Relaxed point defects in WN2Mg (P31)

Each is one defect in a periodic cell, named by the atoms that it adds and removes. Nearby atoms may have rearranged, and its site needn't be the most stable one. Unless it was free, the lattice is the bulk crystal's, which may come from another functional.

One interstitial H atom (HMg27N54W27, net moment 0.9 μB), relaxed in r2SCAN with the lattice free:
109
Lattice="-7.7571 -4.4771 -0.0017 0.0016 -8.957 -0.003 -10.3402 -17.9068 15.638" pbc="T T T"
W -7.529 -12.438 0
W -2.687 -9.27 0.003
W -4.944 -7.961 0.002
W -2.685 -6.649 -0.003
W -5.273 -4.789 0.005
W -0.103 -4.793 0.007
W -2.36 -3.485 0.006
W -0.102 -2.173 -0.002
N -3.439 -10.945 1.185
N -6.024 -9.452 1.186
N -0.852 -9.455 1.184
N -6.026 -6.467 1.184
N -0.854 -6.467 1.19
N -3.438 -4.974 1.19
N -6.026 -12.433 1.445
N -3.442 -7.959 1.45
N -8.614 -7.961 1.453
Mg -4.26 -12.434 2.521
Mg -6.839 -7.958 2.52
Mg -1.676 -7.963 2.518
Mg -6.898 -13.954 2.601
Mg -6.896 -10.918 2.606
Mg -1.73 -10.923 2.602
Mg -9.486 -9.474 2.63
Mg -4.314 -9.477 2.609
Mg -4.312 -6.444 2.608
N -7.743 -15.409 3.927
N -10.343 -13.953 3.939
N -5.183 -13.933 3.924
N -7.757 -12.455 3.925
N -5.178 -10.927 3.948
N -5.162 -7.958 3.941
N -10.342 -16.914 3.955
N -10.342 -10.935 3.966
N -7.756 -9.463 3.963
W -8.383 -16.86 5.184
W -6.125 -15.599 5.22
W -8.73 -13.761 5.216
W -3.618 -13.751 5.2
W -10.99 -12.456 5.197
W -5.835 -12.434 5.215
W -8.688 -11.184 5.198
W -3.566 -11.132 5.211
W -6.137 -9.252 5.213
N -9.487 -18.414 6.301
N -9.488 -15.441 6.409
N -4.299 -15.422 6.401
N -6.899 -13.93 6.397
N -6.911 -10.933 6.409
N -4.313 -9.45 6.403
N -12.074 -16.921 6.661
N -6.899 -16.914 6.661
N -9.477 -12.451 6.654
H -9.472 -18.4 7.323
Mg -12.908 -21.385 7.839
Mg -10.443 -20.007 7.813
Mg -12.942 -18.424 7.844
Mg -7.78 -15.386 7.752
Mg -10.358 -13.939 7.844
Mg -7.737 -12.431 7.844
Mg -5.192 -10.913 7.754
Mg -7.625 -18.425 7.913
Mg -10.399 -16.79 7.913
N -8.617 -19.883 9.12
N -11.19 -18.41 9.124
N -13.76 -22.882 9.17
N -11.226 -21.418 9.163
N -13.781 -19.894 9.163
N -13.796 -16.916 9.161
N -8.63 -16.924 9.151
N -11.209 -15.391 9.174
N -8.617 -13.929 9.162
W -14.446 -24.39 10.441
W -12.17 -23.073 10.444
W -9.577 -21.202 10.433
W -11.846 -19.893 10.444
W -9.591 -18.607 10.433
W -12.174 -16.744 10.437
W -6.996 -16.732 10.429
W -9.268 -15.419 10.439
W -7.003 -14.121 10.432
N -10.337 -22.895 11.618
N -12.931 -21.396 11.619
N -7.746 -21.401 11.618
N -12.93 -18.407 11.618
N -7.748 -18.407 11.612
N -10.34 -16.913 11.612
N -12.924 -24.383 11.886
N -15.509 -19.902 11.876
N -10.333 -19.898 11.892
Mg -13.805 -25.911 12.96
Mg -16.347 -24.382 13.048
Mg -11.176 -24.385 13.048
Mg -13.8 -22.868 13.048
Mg -8.629 -22.868 13.046
Mg -11.219 -21.432 12.959
Mg -13.762 -19.906 13.048
Mg -8.636 -16.957 12.954
Mg -11.213 -18.389 13.05
N -17.238 -28.85 14.371
N -14.644 -27.36 14.368
N -17.22 -25.874 14.379
N -12.047 -25.874 14.378
N -14.653 -24.371 14.375
N -17.23 -22.881 14.371
N -12.058 -22.883 14.371
N -14.635 -21.395 14.378
N -12.068 -19.894 14.377
W -15.611 -29.034 15.63
